Relaxed surfaces of Mo2N (P63/mmc)

Miller indices refer to the conventional cell with roughly a = 2.9 Å, c = 20.2 Å. A slab's termination, or an adsorbate's site, needn't be the most stable one. Unless it was free, the lattice is the bulk crystal's, which may come from another functional.

A (0001) slab (16 Mo and 8 N atoms), relaxed in r2SCAN:
24
Lattice="2.8641 0 0 0 4.9607 0 0 0 34.823" pbc="T T F"
N 0 4.651 7.642
Mo 1.432 0.667 8.561
Mo 0 3.099 8.767
Mo 0 0.052 10.924
Mo 1.432 2.56 10.965
N 1.432 0.882 12.368
N 0 3.376 12.363
Mo 0 0.067 13.747
Mo 1.432 2.543 13.747
Mo 1.432 0.824 16.046
Mo 0 3.299 16.049
N 1.432 2.482 17.416
N 0 4.959 17.407
Mo 0 1.656 18.777
Mo 1.432 4.142 18.774
Mo 1.432 2.414 21.076
Mo 0 4.898 21.076
N 0 1.598 22.455
N 1.432 4.065 22.46
Mo 1.432 2.428 23.899
Mo 0 4.881 23.858
Mo 1.432 4.342 26.056
Mo 0 1.813 26.262
N 1.432 2.79 27.181

A (0001) slab (8 Mo and 4 N atoms), relaxed in r2SCAN with the first 6 atoms held:
12
Lattice="2.8641 0 0 -1.432 2.4804 0 0 0 33.4615" pbc="T T F"
N 1.432 0.827 12.351
Mo 0 0 13.751
Mo 1.432 0.827 16.05
N 0 0 17.412
Mo 0 1.654 18.773
Mo 0 0 21.072
N 0 0 7.621
Mo 1.432 0.827 8.612
Mo 0 0 10.957
N 0 1.654 22.449
Mo 0 0 23.878
Mo 0 1.654 26.131

A (10-10) slab (40 Mo and 20 N atoms), relaxed in r2SCAN:
60
Lattice="2.8641 0 0 0 20.243 0 0 0 26.155" pbc="T T F"
Mo 0 11.51 7.497
N 0 15.182 7.48
Mo 0 18.855 7.497
N 1.432 10.126 8.003
N 1.432 20.239 8.003
Mo 1.432 13.817 8.102
Mo 1.432 16.548 8.102
Mo 1.432 3.588 8.352
Mo 1.432 6.533 8.352
Mo 0 1.313 8.867
N 0 5.061 8.94
Mo 0 8.809 8.867
Mo 1.432 11.476 9.768
N 1.432 15.182 9.826
Mo 1.432 18.888 9.768
Mo 0 3.659 10.641
Mo 0 6.463 10.641
N 0 10.158 10.608
Mo 0 13.773 10.583
Mo 0 16.591 10.583
N 0 20.206 10.608
Mo 1.432 1.345 11.362
Mo 1.432 8.777 11.362
N 1.432 5.061 11.458
N 0 15.182 12.242
Mo 0 11.51 12.304
Mo 0 18.855 12.304
N 1.432 0 13.077
Mo 1.432 3.653 13.103
Mo 1.432 6.468 13.103
N 1.432 10.122 13.077
Mo 1.432 13.775 13.052
Mo 1.432 16.59 13.052
Mo 0 1.388 13.851
N 0 5.061 13.913
Mo 0 8.733 13.851
N 1.432 15.182 14.697
Mo 1.432 11.466 14.793
Mo 1.432 18.898 14.793
N 0 0.037 15.547
N 0 10.085 15.547
Mo 0 13.78 15.514
Mo 0 16.584 15.514
Mo 0 3.652 15.572
Mo 0 6.47 15.572
N 1.432 5.061 16.329
Mo 1.432 1.355 16.387
Mo 1.432 8.767 16.387
N 0 15.182 17.215
Mo 0 11.434 17.288
Mo 0 18.93 17.288
Mo 1.432 13.71 17.803
Mo 1.432 16.655 17.803
Mo 1.432 3.695 18.053
Mo 1.432 6.426 18.053
N 1.432 0.004 18.152
N 1.432 10.117 18.152
Mo 0 1.388 18.658
N 0 5.061 18.675
Mo 0 8.733 18.658

A (10-11) slab (40 Mo and 20 N atoms), relaxed in r2SCAN with the first 24 atoms held:
60
Lattice="2.8641 0 0 1.432 20.3944 0 0 0 27.7499" pbc="T T F"
Mo 1.432 2.728 11.633
Mo 2.864 10.593 11.764
Mo 1.432 5.508 11.974
Mo 2.864 0.346 12.174
N 2.864 14.265 12.214
N 1.432 9.141 12.419
N 2.864 4.018 12.624
Mo 2.864 17.937 12.664
Mo 1.432 12.775 12.864
Mo 2.864 7.689 13.074
Mo 1.432 15.554 13.205
N 1.432 19.188 13.65
Mo 2.864 2.427 14.095
Mo 1.432 10.292 14.226
Mo 2.864 5.206 14.436
Mo 1.432 0.044 14.636
N 1.432 13.963 14.676
N 2.864 8.84 14.881
N 1.432 3.716 15.086
Mo 1.432 17.635 15.126
Mo 2.864 12.473 15.326
Mo 1.432 7.388 15.536
Mo 2.864 15.253 15.667
N 2.864 18.886 16.112
N 2.864 14.786 7.511
Mo 2.864 18.472 7.913
Mo 1.432 13.394 8.05
Mo 1.432 16.116 8.261
N 1.432 19.784 8.584
Mo 2.864 2.91 9.381
Mo 1.432 11.007 9.363
Mo 1.432 0.571 9.62
Mo 2.864 5.89 9.752
N 2.864 9.549 9.848
N 1.432 14.497 9.805
N 1.432 4.336 10.056
Mo 1.432 18.239 10.18
Mo 1.432 8.136 10.536
Mo 2.864 13.047 10.454
Mo 2.864 15.852 10.727
N 2.864 19.483 11.166
Mo 1.432 2.137 16.564
Mo 2.864 10.027 16.657
Mo 1.432 4.944 16.903
Mo 1.432 20.131 17.107
N 2.864 13.627 17.238
N 1.432 8.593 17.385
N 2.864 3.45 17.485
Mo 2.864 17.418 17.683
Mo 1.432 12.074 17.81
Mo 1.432 15.048 17.913
Mo 2.864 7.143 18.047
N 1.432 18.596 18.716
Mo 2.864 1.907 19.034
Mo 1.432 9.749 19.024
Mo 2.864 4.626 19.368
Mo 2.864 19.928 19.36
N 1.432 3.194 19.814
N 2.864 8.324 19.908
Mo 1.432 6.859 20.284

A (10-12) slab (40 Mo and 20 N atoms), relaxed in r2SCAN:
60
Lattice="2.8641 0 0 0 20.842 0 0 0 28.2314" pbc="T T F"
N 0 14.181 7.592
Mo 1.432 12.741 7.977
Mo 0 17.786 8.352
Mo 1.432 15.422 8.487
Mo 1.432 10.232 8.879
N 0 8.699 9.167
N 1.432 19.018 9.151
Mo 1.432 7.208 9.849
N 1.432 13.627 9.85
Mo 1.432 1.665 10.289
Mo 0 12.121 10.328
Mo 0 20.102 10.272
Mo 1.432 17.313 10.588
Mo 1.432 4.695 10.698
Mo 0 14.87 10.914
N 0 3.05 11.042
Mo 0 9.556 11.178
N 1.432 8.048 11.657
N 0 18.443 11.68
Mo 0 6.527 12.19
N 0 13.137 12.255
Mo 0 1.238 12.474
Mo 1.432 11.55 12.721
Mo 1.432 19.617 12.743
Mo 0 16.719 13.042
Mo 0 3.966 13.083
Mo 1.432 14.303 13.351
N 1.432 2.419 13.584
Mo 1.432 9.01 13.634
N 0 7.469 14.116
N 1.432 17.89 14.116
Mo 1.432 5.929 14.598
N 1.432 12.519 14.647
Mo 1.432 0.635 14.88
Mo 0 10.972 15.148
Mo 0 19.061 15.189
Mo 1.432 3.389 15.51
Mo 1.432 16.163 15.488
Mo 0 13.701 15.757
N 0 1.801 15.977
Mo 0 8.411 16.041
N 1.432 6.89 16.574
N 0 17.337 16.552
Mo 0 5.382 17.054
N 0 11.888 17.19
Mo 0 0.069 17.318
Mo 1.432 10.243 17.533
Mo 1.432 18.468 17.644
Mo 0 2.818 17.903
Mo 1.432 13.273 17.942
Mo 0 15.679 17.96
N 1.432 1.311 18.382
Mo 1.432 7.73 18.382
N 0 6.24 19.065
N 1.432 16.763 19.081
Mo 1.432 4.707 19.352
Mo 1.432 20.358 19.745
Mo 0 17.994 19.88
Mo 1.432 2.197 20.254
N 0 0.757 20.64

A (10-13) slab (40 Mo and 20 N atoms), relaxed in r2SCAN with the first 19 atoms held:
60
Lattice="2.8641 0 0 1.432 21.5673 0 0 0 26.6083" pbc="T T F"
Mo 2.864 5.37 11.282
N 2.864 11.968 11.946
Mo 2.864 2.641 12.041
N 2.864 17.289 12.14
Mo 1.432 10.369 12.239
N 1.432 1.042 12.334
Mo 1.432 7.64 12.998
Mo 1.432 12.997 13.205
Mo 2.864 15.44 13.222
N 2.864 6.077 13.304
Mo 1.432 18.281 13.386
Mo 2.864 20.724 13.403
Mo 1.432 4.514 13.61
N 1.432 11.112 14.274
Mo 1.432 1.785 14.369
N 1.432 16.433 14.468
Mo 2.864 9.513 14.567
N 2.864 0.186 14.662
Mo 2.864 6.784 15.326
N 2.864 13.542 7.461
N 2.864 18.89 7.616
Mo 1.432 12.063 7.687
Mo 1.432 9.414 8.37
N 2.864 7.86 8.52
Mo 1.432 14.682 8.476
Mo 2.864 17.122 8.638
Mo 1.432 19.807 8.591
Mo 1.432 0.743 8.946
Mo 1.432 6.272 9.039
N 1.432 12.741 9.634
Mo 1.432 3.658 9.714
N 2.864 2.003 9.901
Mo 2.864 11.176 9.943
N 1.432 18.144 9.869
Mo 2.864 8.495 10.592
Mo 2.864 13.851 10.834
N 1.432 6.942 10.918
Mo 1.432 16.267 10.887
Mo 2.864 0.039 11.062
Mo 2.864 19.182 11.061
Mo 1.432 14.582 15.536
Mo 2.864 12.102 15.582
N 1.432 5.207 15.686
Mo 2.864 17.432 15.726
Mo 1.432 19.865 15.76
Mo 2.864 3.652 16.016
Mo 2.864 0.972 16.669
N 2.864 10.164 16.675
N 2.864 15.529 16.81
Mo 1.432 8.514 16.879
N 2.864 20.965 16.97
Mo 1.432 5.867 17.569
Mo 1.432 11.321 17.773
Mo 2.864 13.663 17.756
Mo 1.432 16.543 17.922
N 2.864 4.284 18.09
Mo 2.864 19.02 18.114
Mo 1.432 2.722 18.24
Mo 1.432 0.07 18.919
N 1.432 20.139 19.138

A (20-21) slab (72 Mo and 36 N atoms), relaxed in r2SCAN with the first 44 atoms held:
108
Lattice="2.8641 0 0 1.432 40.562 0 0 0 26.9785" pbc="T T F"
Mo 1.432 38.799 11.23
Mo 2.864 26.351 11.296
N 2.864 30.004 11.519
Mo 2.864 33.658 11.743
Mo 1.432 21.21 11.809
Mo 2.864 36.453 11.914
Mo 2.864 11.057 12.015
N 1.432 24.903 12.035
N 2.864 40.107 12.138
N 2.864 14.749 12.241
Mo 1.432 28.595 12.261
Mo 1.432 3.199 12.362
Mo 1.432 5.994 12.533
Mo 2.864 18.442 12.468
N 1.432 9.648 12.757
Mo 2.864 0.853 13.047
Mo 1.432 13.301 12.981
Mo 1.432 16.096 13.152
N 2.864 4.546 13.273
Mo 2.864 31.262 13.253
N 1.432 19.75 13.376
Mo 2.864 8.238 13.499
N 2.864 34.955 13.479
Mo 1.432 23.404 13.6
Mo 2.864 38.647 13.705
Mo 1.432 26.199 13.771
N 1.432 29.853 13.995
Mo 1.432 33.506 14.219
Mo 2.864 21.059 14.285
Mo 1.432 36.302 14.39
Mo 1.432 10.905 14.491
N 2.864 24.751 14.511
N 1.432 39.955 14.614
N 1.432 14.598 14.717
Mo 2.864 28.443 14.737
Mo 2.864 3.047 14.838
Mo 1.432 18.29 14.943
Mo 2.864 5.842 15.009
N 2.864 9.496 15.233
Mo 1.432 0.702 15.522
Mo 2.864 13.15 15.457
Mo 2.864 15.945 15.628
N 1.432 4.394 15.749
Mo 1.432 31.111 15.729
N 2.864 14.98 7.519
Mo 2.864 18.677 7.678
Mo 1.432 13.632 8.137
Mo 1.432 16.36 8.185
N 1.432 20.025 8.274
Mo 2.864 31.594 8.488
N 2.864 25.113 8.629
N 2.864 35.24 8.73
Mo 1.432 23.673 8.865
N 1.432 30.178 8.905
Mo 1.432 26.518 9.005
Mo 2.864 38.889 8.959
Mo 2.864 21.252 9.246
Mo 1.432 33.84 9.26
Mo 1.432 36.566 9.433
Mo 1.432 11.338 9.586
N 1.432 40.243 9.553
Mo 2.864 28.849 9.72
N 1.432 14.842 9.824
N 1.432 4.797 9.861
Mo 1.432 18.588 9.958
Mo 2.864 3.345 10.083
N 2.864 9.915 10.152
Mo 2.864 6.194 10.257
Mo 1.432 0.923 10.505
Mo 2.864 13.428 10.558
Mo 2.864 16.246 10.658
Mo 1.432 31.401 10.755
Mo 1.432 8.569 10.944
N 2.864 19.897 10.864
N 1.432 35.105 11.074
Mo 2.864 23.544 11.152
N 2.864 19.598 15.88
Mo 1.432 8.101 16
Mo 2.864 23.262 16.08
N 1.432 34.77 16.061
Mo 2.864 26.082 16.248
Mo 1.432 38.573 16.259
N 2.864 29.735 16.531
Mo 2.864 36.227 16.645
Mo 2.864 33.242 16.718
Mo 1.432 20.905 16.784
N 1.432 24.627 16.924
Mo 2.864 10.646 17.042
N 2.864 39.805 17.216
Mo 1.432 2.933 17.34
Mo 1.432 28.332 17.272
Mo 1.432 5.658 17.506
Mo 2.864 18.248 17.511
Mo 1.432 12.987 17.737
Mo 2.864 0.596 17.795
N 1.432 9.323 17.853
Mo 1.432 15.834 17.913
N 2.864 4.256 18.056
N 2.864 14.392 18.125
Mo 2.864 30.995 18.098
Mo 2.864 7.905 18.265
N 1.432 19.474 18.483
Mo 1.432 23.176 18.564
Mo 1.432 25.907 18.736
Mo 2.864 20.841 19.049
N 1.432 29.628 19.062
N 2.864 24.507 19.266
Mo 2.864 28.188 19.522

A (10-16) slab (48 Mo and 24 N atoms), relaxed in r2SCAN:
72
Lattice="2.8641 0 0 0 25.1249 0 0 0 25.6237" pbc="T T F"
Mo 1.432 0.742 7.502
N 0 5.295 7.578
Mo 1.432 6.771 7.684
N 0 11.22 7.692
N 1.432 23.856 7.669
Mo 1.432 9.565 7.767
Mo 0 3.156 7.916
Mo 1.432 12.778 8.008
Mo 0 19.294 7.979
Mo 1.432 15.477 8.098
N 0 17.205 8.224
Mo 1.432 21.95 8.303
Mo 0 24.233 9.236
N 1.432 3.674 9.432
Mo 0 5.299 9.623
Mo 0 8.037 9.695
Mo 1.432 17.696 9.714
Mo 1.432 1.565 9.832
N 1.432 9.665 9.751
N 0 22.223 9.812
Mo 0 11.245 9.872
Mo 0 13.988 10.03
N 1.432 15.589 10.168
Mo 0 20.125 10.262
N 0 2.206 11.433
Mo 1.432 22.826 11.367
Mo 1.432 3.776 11.595
Mo 1.432 6.607 11.696
Mo 0 16.245 11.708
N 0 8.197 11.81
N 1.432 20.77 11.819
Mo 0 0.069 11.907
Mo 1.432 9.79 11.944
Mo 1.432 12.52 12.049
N 0 14.149 12.221
Mo 1.432 18.688 12.307
Mo 0 21.278 13.317
N 1.432 0.692 13.402
Mo 0 2.321 13.575
Mo 0 5.051 13.68
Mo 1.432 14.772 13.716
N 1.432 6.644 13.814
N 0 19.196 13.805
Mo 0 8.234 13.928
Mo 1.432 23.721 13.916
Mo 0 11.064 14.029
N 1.432 12.634 14.19
Mo 0 17.139 14.257
Mo 1.432 19.84 15.361
N 0 24.376 15.455
Mo 1.432 0.853 15.594
Mo 1.432 3.595 15.752
Mo 0 13.276 15.792
N 1.432 17.743 15.812
N 0 5.176 15.873
Mo 1.432 6.804 15.929
Mo 0 22.27 15.91
Mo 1.432 9.541 16.001
N 0 11.166 16.192
Mo 1.432 15.732 16.388
Mo 0 18.016 17.321
N 1.432 22.76 17.4
Mo 0 24.488 17.526
Mo 0 2.062 17.616
Mo 1.432 20.671 17.644
Mo 1.432 11.684 17.708
N 1.432 3.62 17.932
Mo 0 5.276 17.857
Mo 0 8.07 17.94
N 1.432 9.545 18.045
N 0 16.109 17.955
Mo 0 14.098 18.122

A (10-11) slab (80 Mo and 40 N atoms), relaxed in r2SCAN:
120
Lattice="5.7281 0 0 1.432 20.3944 0 0 0 26.8897" pbc="T T F"
N 5.729 0.117 7.42
Mo 2.864 3.573 7.945
Mo 5.724 3.582 7.956
Mo 1.432 11.484 8.071
Mo 4.296 11.49 8.071
Mo 1.434 1.195 8.256
Mo 4.297 1.197 8.254
Mo 2.865 6.427 8.331
Mo 5.726 6.425 8.323
N 2.864 10.054 8.428
N 5.728 10.054 8.426
N 1.433 15.145 8.451
N 4.298 15.167 8.471
Mo 1.436 18.974 8.708
N 1.435 4.917 8.797
N 4.291 4.916 8.802
Mo 2.863 13.709 8.927
Mo 5.731 13.708 8.926
Mo 4.298 18.806 8.974
Mo 1.432 8.629 9.114
Mo 4.296 8.63 9.114
Mo 2.868 16.429 9.223
Mo 5.727 16.43 9.225
N 2.858 20.122 9.748
N 5.737 20.118 9.754
Mo 1.433 3.322 10.258
Mo 4.296 3.321 10.26
Mo 2.865 11.192 10.325
Mo 5.728 11.192 10.324
Mo 1.433 6.104 10.617
Mo 4.295 6.105 10.618
Mo 2.869 0.95 10.729
Mo 5.731 0.978 10.726
N 2.867 14.892 10.784
N 5.728 14.894 10.785
N 1.433 9.78 10.999
N 4.296 9.779 10.998
Mo 2.866 18.536 11.213
Mo 5.733 18.535 11.215
N 2.864 4.603 11.261
N 5.728 4.605 11.257
Mo 1.433 13.393 11.374
Mo 4.298 13.391 11.378
Mo 2.864 8.313 11.584
Mo 5.729 8.314 11.583
Mo 1.434 16.189 11.709
Mo 4.296 16.181 11.713
N 1.441 19.803 12.172
N 4.29 19.777 12.225
Mo 2.862 3.007 12.722
Mo 5.73 3.004 12.722
Mo 1.433 10.917 12.84
Mo 4.295 10.915 12.841
Mo 2.863 5.802 13.064
Mo 5.728 5.8 13.064
Mo 1.433 0.645 13.193
Mo 4.3 0.654 13.183
N 1.433 14.575 13.192
N 4.296 14.58 13.196
N 2.863 9.442 13.445
N 5.729 9.444 13.445
N 1.431 4.311 13.698
N 4.296 4.306 13.694
Mo 1.431 18.242 13.697
Mo 4.293 18.232 13.707
Mo 2.864 13.086 13.826
Mo 5.729 13.084 13.825
Mo 1.431 7.969 14.05
Mo 4.297 7.971 14.049
Mo 2.863 15.882 14.168
Mo 5.73 15.879 14.168
N 2.855 19.477 14.718
N 5.734 19.503 14.665
Mo 1.431 2.697 15.181
Mo 4.296 2.705 15.177
Mo 2.863 10.572 15.307
Mo 5.728 10.573 15.305
Mo 1.431 5.493 15.516
Mo 4.294 5.495 15.512
N 2.864 14.281 15.633
N 5.728 14.283 15.628
Mo 2.86 0.351 15.675
Mo 5.726 0.35 15.677
N 1.431 9.106 15.891
N 4.296 9.107 15.892
N 2.865 3.993 16.105
N 5.726 3.994 16.106
Mo 2.861 17.909 16.164
Mo 5.724 17.936 16.16
Mo 1.432 12.782 16.273
Mo 4.297 12.782 16.271
Mo 2.865 7.694 16.565
Mo 5.727 7.694 16.565
Mo 1.431 15.564 16.631
Mo 4.296 15.565 16.63
N 1.438 19.158 17.142
N 4.287 19.163 17.135
Mo 2.865 2.456 17.665
Mo 5.724 2.457 17.667
Mo 1.433 10.257 17.776
Mo 4.296 10.256 17.776
Mo 4.295 0.08 17.916
Mo 2.861 5.178 17.964
Mo 5.729 5.177 17.963
N 1.429 13.969 18.092
N 4.301 13.97 18.088
Mo 2.861 20.306 18.182
N 1.431 3.742 18.439
N 4.294 3.719 18.418
N 2.864 8.832 18.464
N 5.728 8.832 18.461
Mo 2.866 12.461 18.566
Mo 5.727 12.459 18.558
Mo 1.43 17.691 18.634
Mo 4.295 17.69 18.636
Mo 1.432 7.402 18.819
Mo 4.296 7.396 18.819
Mo 2.868 15.304 18.934
Mo 5.728 15.313 18.945
N 2.863 18.769 19.469
